Relaxed structures: I4/mmm In(101) on P63mc MoN(10-10)

10 cells of In(101) on 3 of MoN(10-10), with [1-3-1] along [1-210]; the film is strained by +1.8% and −0.1% in the plane and −1.3% along its normal. The learned potential PET-MAD placed the film on the substrate, for up to three pairs of terminations. DFT then relaxed up to 6 Å on each side of the interface, with the rest of the substrate held and the rest of the film rigid, and the same atoms of each slab alone.

The interface (In50Mo72N72), relaxed in r2SCAN+rVV10:
194
Lattice="0 5.7333 0 -16.9112 0 0 0 0 40.32" pbc="T T F"
N -12.697 1.425 7.061
N -7.06 1.425 7.061
N -1.423 1.425 7.061
N -12.7 4.296 7.062
N -7.063 4.296 7.062
N -1.426 4.296 7.062
Mo -14.025 2.859 7.848
Mo -11.372 2.867 7.797
Mo -8.387 2.859 7.848
Mo -5.735 2.867 7.797
Mo -2.75 2.859 7.848
Mo -0.098 2.867 7.797
Mo -13.968 5.731 7.764
Mo -11.333 5.729 7.848
Mo -8.331 5.731 7.764
Mo -5.696 5.729 7.848
Mo -2.694 5.731 7.764
Mo -0.059 5.729 7.848
N -15.507 1.426 8.278
N -9.87 1.426 8.278
N -4.233 1.426 8.278
N -15.504 4.297 8.275
N -9.867 4.297 8.275
N -4.23 4.297 8.275
N -12.635 2.859 9.378
N -6.998 2.859 9.378
N -1.361 2.859 9.378
N -12.76 5.726 9.365
N -7.123 5.726 9.365
N -1.486 5.726 9.365
Mo -16.884 1.347 10.1
Mo -11.247 1.347 10.1
Mo -5.61 1.347 10.1
Mo -16.884 4.372 10.098
Mo -11.247 4.372 10.098
Mo -5.61 4.372 10.098
Mo -14.126 1.515 10.159
Mo -8.489 1.515 10.159
Mo -2.852 1.515 10.159
Mo -14.125 4.21 10.16
Mo -8.488 4.21 10.16
Mo -2.85 4.21 10.16
N -15.61 2.862 10.971
N -9.973 2.862 10.971
N -4.336 2.862 10.971
N -15.462 5.728 10.972
N -9.825 5.728 10.972
N -4.188 5.728 10.972
N -12.653 1.433 11.788
N -7.016 1.433 11.788
N -1.379 1.433 11.788
N -12.655 4.3 11.788
N -7.018 4.3 11.788
N -1.381 4.3 11.788
Mo -14.083 2.867 12.51
Mo -8.446 2.867 12.51
Mo -2.809 2.867 12.51
Mo -14.118 0 12.644
Mo -11.299 0 12.644
Mo -8.481 0 12.644
Mo -5.662 0 12.644
Mo -2.844 0 12.644
Mo -0.025 0 12.644
Mo -16.901 2.867 12.777
Mo -11.264 2.867 12.777
Mo -5.627 2.867 12.777
N -15.455 1.432 13.47
N -9.818 1.432 13.47
N -4.181 1.432 13.47
N -15.455 4.301 13.47
N -9.818 4.301 13.47
N -4.181 4.301 13.47
N -12.637 0 14.297
N -7 0 14.297
N -1.363 0 14.297
N -12.814 2.867 14.299
N -7.177 2.867 14.299
N -1.54 2.867 14.299
Mo -16.901 1.549 15.059
Mo -11.264 1.549 15.059
Mo -5.627 1.549 15.059
Mo -16.901 4.184 15.059
Mo -11.264 4.184 15.059
Mo -5.627 4.184 15.059
Mo -14.083 1.318 15.193
Mo -8.446 1.318 15.193
Mo -2.809 1.318 15.193
Mo -14.083 4.416 15.193
Mo -8.446 4.416 15.193
Mo -2.809 4.416 15.193
N -15.635 0.001 15.962
N -10.003 0.001 15.953
N -4.357 0.001 15.951
N -15.451 2.867 15.955
N -9.797 2.867 15.964
N -4.172 2.867 15.979
N -12.645 1.442 16.777
N -7.002 1.444 16.781
N -1.374 1.446 16.783
N -12.634 4.294 16.777
N -6.991 4.291 16.782
N -1.361 4.292 16.784
Mo -14.073 5.725 17.521
Mo -8.435 5.726 17.512
Mo -2.8 5.725 17.5
Mo -14.122 2.882 17.616
Mo -11.305 2.859 17.628
Mo -8.481 2.877 17.64
Mo -0.033 2.857 17.631
Mo -11.278 0.01 17.744
Mo -5.637 0.011 17.733
Mo -5.666 2.858 17.656
Mo -2.839 2.88 17.66
Mo -0.009 0.012 17.752
N -15.477 1.435 18.41
N -9.836 1.427 18.404
N -4.189 1.427 18.42
N -15.496 4.304 18.408
N -9.848 4.311 18.403
N -4.205 4.312 18.416
N -7.16 0.001 19.248
N -12.79 0.001 19.301
N -1.537 0.005 19.272
N -12.636 2.866 19.259
N -1.341 2.871 19.332
N -6.988 2.867 19.352
Mo -16.904 1.312 19.984
Mo -11.264 1.346 19.961
Mo -5.631 1.315 19.959
Mo -14.124 1.596 20.037
Mo -8.501 1.567 20.046
Mo -14.123 4.135 20.025
Mo -8.501 4.165 20.044
Mo -16.903 4.436 19.986
Mo -11.263 4.391 19.962
Mo -5.632 4.419 19.959
Mo -2.854 1.601 20.083
Mo -2.853 4.143 20.075
N -15.363 0 20.742
N -9.795 0.002 20.773
N -4.129 0.005 20.785
N -15.669 2.872 20.813
N -10.033 2.87 20.784
N -4.437 2.868 20.8
In -7.301 0.005 22.43
In -12.551 2.885 22.45
In -1.004 0.083 22.552
In -11.116 0.028 22.748
In -2.1 2.954 22.743
In -8.771 2.877 22.786
In -14.505 0.049 22.882
In -5.46 2.911 22.872
In -4.176 0.051 23.025
In -15.805 2.929 23.043
In -10.726 2.753 25.219
In -9.05 5.615 25.162
In -13.919 2.786 25.502
In -2.313 5.659 25.538
In -7.353 2.776 25.611
In -3.93 2.816 25.58
In -0.675 2.789 25.606
In -12.484 5.634 25.608
In -16.008 5.673 25.631
In -5.886 5.652 25.646
In -16.195 2.209 28.345
In -12.813 2.209 28.345
In -9.431 2.209 28.345
In -6.048 2.209 28.345
In -2.666 2.209 28.345
In -14.504 5.076 28.345
In -11.122 5.076 28.345
In -7.74 5.076 28.345
In -4.357 5.076 28.345
In -0.975 5.076 28.345
In -14.527 1.262 30.933
In -11.145 1.262 30.933
In -7.762 1.262 30.933
In -4.38 1.262 30.933
In -0.998 1.262 30.933
In -16.218 4.128 30.933
In -12.836 4.128 30.933
In -9.454 4.128 30.933
In -6.071 4.128 30.933
In -2.689 4.128 30.933
In -16.239 0.328 33.618
In -12.857 0.328 33.618
In -9.474 0.328 33.618
In -6.092 0.328 33.618
In -2.71 0.328 33.618
In -14.548 3.195 33.618
In -11.165 3.195 33.618
In -7.783 3.195 33.618
In -4.401 3.195 33.618
In -1.019 3.195 33.618

The strained slab of I4/mmm In(101) alone (In50), relaxed in r2SCAN+rVV10:
50
Lattice="0 5.7333 0 -16.9112 0 0 0 0 24" pbc="T T F"
In -14.209 0.757 6.658
In -10.827 0.759 6.662
In -7.445 0.759 6.66
In -4.064 0.759 6.659
In -0.681 0.759 6.66
In -15.902 3.624 6.66
In -12.519 3.625 6.658
In -9.137 3.626 6.662
In -5.756 3.625 6.657
In -2.373 3.626 6.66
In -14.21 2.672 9.361
In -10.829 2.673 9.363
In -7.445 2.672 9.362
In -4.064 2.672 9.361
In -0.682 2.673 9.361
In -15.895 5.54 9.361
In -12.514 5.538 9.361
In -9.13 5.541 9.363
In -5.747 5.538 9.361
In -2.365 5.54 9.361
In -15.892 1.753 11.99
In -12.51 1.753 11.99
In -9.128 1.753 11.99
In -5.745 1.753 11.99
In -2.363 1.753 11.99
In -14.201 4.62 11.99
In -10.819 4.62 11.99
In -7.436 4.62 11.99
In -4.054 4.62 11.99
In -0.672 4.62 11.99
In -14.224 0.805 14.579
In -10.841 0.805 14.579
In -7.459 0.805 14.579
In -4.077 0.805 14.579
In -0.695 0.805 14.579
In -15.915 3.672 14.579
In -12.533 3.672 14.579
In -9.15 3.672 14.579
In -5.768 3.672 14.579
In -2.386 3.672 14.579
In -14.245 2.738 17.264
In -10.862 2.738 17.264
In -7.48 2.738 17.264
In -4.098 2.738 17.264
In -0.716 2.738 17.264
In -15.936 5.605 17.264
In -12.553 5.605 17.264
In -9.171 5.605 17.264
In -5.789 5.605 17.264
In -2.407 5.605 17.264

The interface (In50Mo72N72), relaxed in r2SCAN+rVV10:
194
Lattice="0 5.7333 0 -16.9112 0 0 0 0 40.32" pbc="T T F"
N -12.651 2.861 7.067
N -7.014 2.861 7.067
N -1.377 2.861 7.067
N -12.689 5.728 7.056
N -7.052 5.728 7.056
N -1.415 5.728 7.056
Mo -11.365 1.385 7.808
Mo -5.728 1.385 7.808
Mo -0.091 1.385 7.808
Mo -14.015 1.468 7.821
Mo -8.378 1.468 7.821
Mo -2.741 1.468 7.821
Mo -14.015 4.26 7.82
Mo -11.367 4.346 7.807
Mo -8.378 4.26 7.82
Mo -5.729 4.346 7.807
Mo -2.741 4.26 7.82
Mo -0.092 4.346 7.807
N -15.521 2.864 8.284
N -9.884 2.864 8.284
N -4.247 2.864 8.284
N -15.475 5.729 8.289
N -9.838 5.729 8.289
N -4.2 5.729 8.289
N -12.676 1.429 9.371
N -7.039 1.429 9.371
N -1.402 1.429 9.371
N -12.668 4.292 9.37
N -7.03 4.292 9.37
N -1.393 4.292 9.37
Mo -16.865 0.001 10.102
Mo -11.228 0.001 10.102
Mo -5.591 0.001 10.102
Mo -14.129 2.87 10.068
Mo -8.492 2.87 10.068
Mo -2.855 2.87 10.068
Mo -14.112 5.723 10.105
Mo -8.475 5.723 10.105
Mo -2.838 5.723 10.105
Mo -16.89 2.856 10.184
Mo -11.253 2.856 10.184
Mo -5.616 2.856 10.184
N -15.462 1.425 10.975
N -9.825 1.425 10.975
N -4.188 1.425 10.975
N -15.473 4.301 10.975
N -9.836 4.301 10.975
N -4.199 4.301 10.975
N -12.8 2.866 11.797
N -7.163 2.866 11.797
N -1.526 2.866 11.797
N -12.625 5.732 11.784
N -6.988 5.732 11.784
N -1.351 5.732 11.784
Mo -16.901 1.549 12.58
Mo -11.264 1.549 12.58
Mo -5.627 1.549 12.58
Mo -16.901 4.184 12.58
Mo -11.264 4.184 12.58
Mo -5.627 4.184 12.58
Mo -14.083 1.318 12.713
Mo -8.446 1.318 12.713
Mo -2.809 1.318 12.713
Mo -14.083 4.416 12.713
Mo -8.446 4.416 12.713
Mo -2.809 4.416 12.713
N -15.633 0 13.474
N -9.996 0 13.474
N -4.359 0 13.474
N -15.455 2.867 13.476
N -9.818 2.867 13.476
N -4.181 2.867 13.476
N -12.637 1.435 14.302
N -7 1.435 14.302
N -1.363 1.435 14.302
N -12.637 4.299 14.302
N -7 4.299 14.302
N -1.363 4.299 14.302
Mo -14.083 0 14.995
Mo -8.446 0 14.995
Mo -2.809 0 14.995
Mo -14.118 2.867 15.129
Mo -11.299 2.867 15.129
Mo -8.481 2.867 15.129
Mo -5.662 2.867 15.129
Mo -2.844 2.867 15.129
Mo -0.025 2.867 15.129
Mo -16.901 0 15.263
Mo -11.264 0 15.263
Mo -5.627 0 15.263
N -9.818 1.44 15.947
N -15.454 4.292 15.944
N -15.459 1.438 15.977
N -4.166 1.439 15.961
N -9.818 4.293 15.978
N -4.2 4.293 15.961
N -7.163 -0.001 16.782
N -12.651 2.863 16.78
N -7.021 2.87 16.783
N -1.378 2.863 16.78
N -12.803 5.727 16.783
N -1.524 5.727 16.782
Mo -11.274 1.331 17.55
Mo -5.63 1.344 17.566
Mo -0.002 1.329 17.604
Mo -16.897 4.385 17.559
Mo -11.271 4.384 17.597
Mo -5.637 4.394 17.608
Mo -14.066 1.501 17.718
Mo -8.449 1.513 17.684
Mo -2.789 1.503 17.706
Mo -14.074 4.206 17.683
Mo -8.425 4.23 17.712
Mo -2.807 4.215 17.683
N -9.839 0.012 18.393
N -15.593 2.862 18.408
N -9.973 2.864 18.414
N -4.318 2.859 18.401
N -15.451 5.726 18.397
N -4.191 5.728 18.391
N -7.033 1.441 19.249
N -1.392 4.284 19.235
N -12.564 1.455 19.299
N -12.723 4.309 19.328
N -1.362 1.433 19.405
N -6.997 4.296 19.412
Mo -8.47 0.028 19.94
Mo -8.482 2.825 19.94
Mo -2.836 2.903 19.95
Mo -2.83 5.701 19.949
Mo -14.095 0.132 19.977
Mo -5.576 0.106 20.014
Mo -14.1 2.787 19.967
Mo -16.85 5.603 20.005
Mo -11.223 5.613 20.031
Mo -5.579 2.743 20.077
Mo -16.859 2.996 20.091
Mo -11.233 3.038 20.122
N -15.582 1.423 20.738
N -9.912 1.436 20.76
N -4.087 1.432 20.828
N -15.333 4.315 20.808
N -9.692 4.308 20.826
N -4.27 4.307 20.755
In -1.558 4.293 22.427
In -6.816 1.409 22.496
In -13.103 1.747 22.586
In -12.056 4.625 22.739
In -16.65 1.462 22.826
In -5.308 4.271 22.791
In -3.064 1.401 22.872
In -8.623 4.337 22.909
In -9.937 1.488 22.99
In -15.304 4.346 23.039
In -3.268 4.209 25.187
In -5.035 1.341 25.346
In -15.031 1.423 25.531
In -11.768 1.421 25.573
In -8.231 1.372 25.613
In -0.086 4.235 25.634
In -13.434 4.279 25.591
In -10.14 4.294 25.65
In -1.587 1.349 25.685
In -6.674 4.22 25.672
In -16.812 0.689 28.338
In -13.43 0.689 28.338
In -10.047 0.689 28.338
In -6.665 0.689 28.338
In -3.283 0.689 28.338
In -15.121 3.555 28.338
In -11.738 3.555 28.338
In -8.356 3.555 28.338
In -4.974 3.555 28.338
In -1.592 3.555 28.338
In -16.835 2.608 30.927
In -13.452 2.608 30.927
In -10.07 2.608 30.927
In -6.688 2.608 30.927
In -3.306 2.608 30.927
In -15.143 5.474 30.927
In -11.761 5.474 30.927
In -8.379 5.474 30.927
In -4.997 5.474 30.927
In -1.615 5.474 30.927
In -15.164 1.674 33.612
In -11.782 1.674 33.612
In -8.4 1.674 33.612
In -5.018 1.674 33.612
In -1.635 1.674 33.612
In -16.855 4.541 33.612
In -13.473 4.541 33.612
In -10.091 4.541 33.612
In -6.709 4.541 33.612
In -3.326 4.541 33.612
